Relaxed surfaces of Te3Ca4As2Zn2 (P-3m1)

Miller indices refer to the conventional cell with roughly a = 4.3 Å, c = 18.1 Å. A slab's termination, or an adsorbate's site, needn't be the most stable one. Unless it was free, the lattice is the bulk crystal's, which may come from another functional.

A (01-13) slab (8 As, 16 Ca, 12 Te and 8 Zn atoms), relaxed in r2SCAN+rVV10:
44
Lattice="4.3074 0 0 -2.1537 21.3068 0 0 0 26.5588" pbc="T T F"
Te 0 14.713 8.064
Te 0 19.262 8.185
Zn 2.154 9.178 8.329
As 0 10.411 8.342
Ca 2.154 16.975 8.298
Ca 2.154 12.503 8.412
Te 2.154 2.515 8.502
Ca 0 0.218 8.556
Ca 0 4.767 8.934
As 2.154 6.901 9.075
Zn 0 8.109 9.842
Zn 0 11.051 10.782
Ca 0 14.49 11.297
As 2.154 12.352 11.367
Te 2.154 16.767 11.365
Ca 0 19.037 11.391
Ca 2.154 2.246 11.713
Te 2.154 21.287 11.65
Te 0 4.486 12.002
Ca 2.154 6.779 12.084
As 0 8.92 12.231
Zn 2.154 10.19 12.78
Zn 2.154 13.076 13.779
As 0 14.346 14.328
Ca 2.154 16.487 14.474
Te 0 18.78 14.556
Ca 2.154 21.02 14.846
Te 2.154 1.979 14.909
Ca 0 4.229 15.168
Te 2.154 6.5 15.194
As 2.154 10.914 15.192
Ca 0 8.776 15.261
Zn 0 12.215 15.777
Zn 0 15.157 16.717
As 2.154 16.365 17.484
Ca 0 18.499 17.625
Ca 2.154 1.741 18.003
Ca 2.154 10.763 18.147
Te 2.154 20.751 18.057
As 0 12.855 18.217
Zn 2.154 14.088 18.229
Ca 2.154 6.291 18.26
Te 0 4.005 18.374
Te 0 8.554 18.495

A (01-14) slab (8 As, 16 Ca, 12 Te and 8 Zn atoms), relaxed in r2SCAN+rVV10:
44
Lattice="4.3074 0 0 0 23.4817 0 0 0 25.4186" pbc="T T F"
Te 2.154 2.09 7.783
As 2.154 6.589 7.796
Ca 0 4.417 7.901
Te 2.154 21.006 8.037
Ca 0 23.326 8.11
Zn 0 7.555 8.431
Ca 0 18.776 8.427
Te 2.154 16.478 8.476
Ca 0 14.34 9.073
As 2.154 12.234 9.314
Zn 0 11.035 9.478
As 0 8.905 10.63
Ca 2.154 6.681 10.771
Ca 2.154 2.219 10.987
Te 0 4.457 11.03
Zn 2.154 10.176 11.159
Ca 2.154 21.212 11.241
Te 0 23.457 11.214
Te 0 18.933 11.511
Zn 2.154 13.204 11.642
Ca 2.154 16.693 11.691
As 0 14.555 12.027
As 2.154 11.297 13.392
Ca 0 9.159 13.728
Zn 0 12.648 13.777
Te 2.154 6.919 13.907
Te 2.154 2.395 14.205
Ca 0 4.64 14.178
Zn 0 15.676 14.26
Ca 0 0.151 14.432
Te 2.154 21.395 14.388
Ca 0 19.171 14.647
As 2.154 16.948 14.789
Zn 2.154 14.817 15.941
As 0 13.618 16.104
Ca 2.154 11.512 16.346
Te 0 9.374 16.942
Ca 2.154 7.076 16.991
Zn 2.154 18.297 16.988
Ca 2.154 2.527 17.309
Te 0 4.847 17.382
Ca 2.154 21.435 17.518
Te 0 0.281 17.636
As 0 19.263 17.623

A (01-12) slab (12 As, 24 Ca, 18 Te and 12 Zn atoms), relaxed in r2SCAN+rVV10 with the first 24 atoms held:
66
Lattice="8.6149 0 0 0 19.6062 0 0 0 25.3691" pbc="T T F"
Te 2.154 1.42 10.96
Te 6.461 1.42 10.96
Ca 0 3.641 11.39
Ca 4.307 3.641 11.39
Te 2.154 5.863 11.82
Te 6.461 5.863 11.82
Zn 2.154 12.539 11.763
Zn 6.461 12.539 11.763
Ca 0 8.086 12.25
Ca 4.307 8.086 12.25
As 0 13.685 12.636
As 4.307 13.685 12.636
As 2.154 10.18 12.733
As 6.461 10.18 12.733
Ca 2.154 15.778 13.119
Ca 6.461 15.778 13.119
Te 0 18.002 13.549
Te 4.307 18.002 13.549
Zn 0 11.326 13.606
Zn 4.307 11.326 13.606
Ca 2.154 0.617 13.979
Ca 6.461 0.617 13.979
Te 0 2.839 14.409
Te 4.307 2.839 14.409
Te 0.007 0.236 7.205
Ca 6.675 2.35 7.995
Ca 1.94 2.36 7.996
Te 4.312 4.366 8.163
Te 8.608 4.645 8.238
Ca 2.198 6.69 8.886
Ca 6.415 6.703 8.861
Zn 4.309 11.15 9.025
Zn 8.613 11.137 9.025
As 6.463 12.357 9.249
As 8.612 8.749 9.292
As 4.308 8.761 9.3
As 2.151 12.352 9.25
Ca 0.001 14.4 9.775
Ca 4.307 14.384 9.775
Te 2.17 16.575 9.963
Te 6.445 16.573 9.959
Ca -0.001 18.791 10.131
Zn 2.143 9.808 10.262
Zn 6.471 9.812 10.262
Ca 4.31 18.672 10.582
Ca 6.459 5.193 14.787
Zn 0.011 14.057 15.107
Zn 4.297 14.052 15.107
Ca 2.155 5.074 15.238
Te 4.323 7.291 15.411
Te 8.599 7.29 15.406
Ca 2.153 9.465 15.594
Ca 6.462 9.481 15.594
As 0.002 11.512 16.119
As 4.305 11.508 16.12
As 2.157 15.116 16.077
As 6.46 15.104 16.069
Zn 2.156 12.728 16.344
Zn 6.46 12.715 16.344
Ca 4.354 17.161 16.508
Ca 8.57 17.175 16.483
Te 2.16 19.22 17.131
Te 6.456 19.499 17.206
Ca 0.213 1.898 17.373
Ca 4.093 1.909 17.374
Te 2.146 4.022 18.164
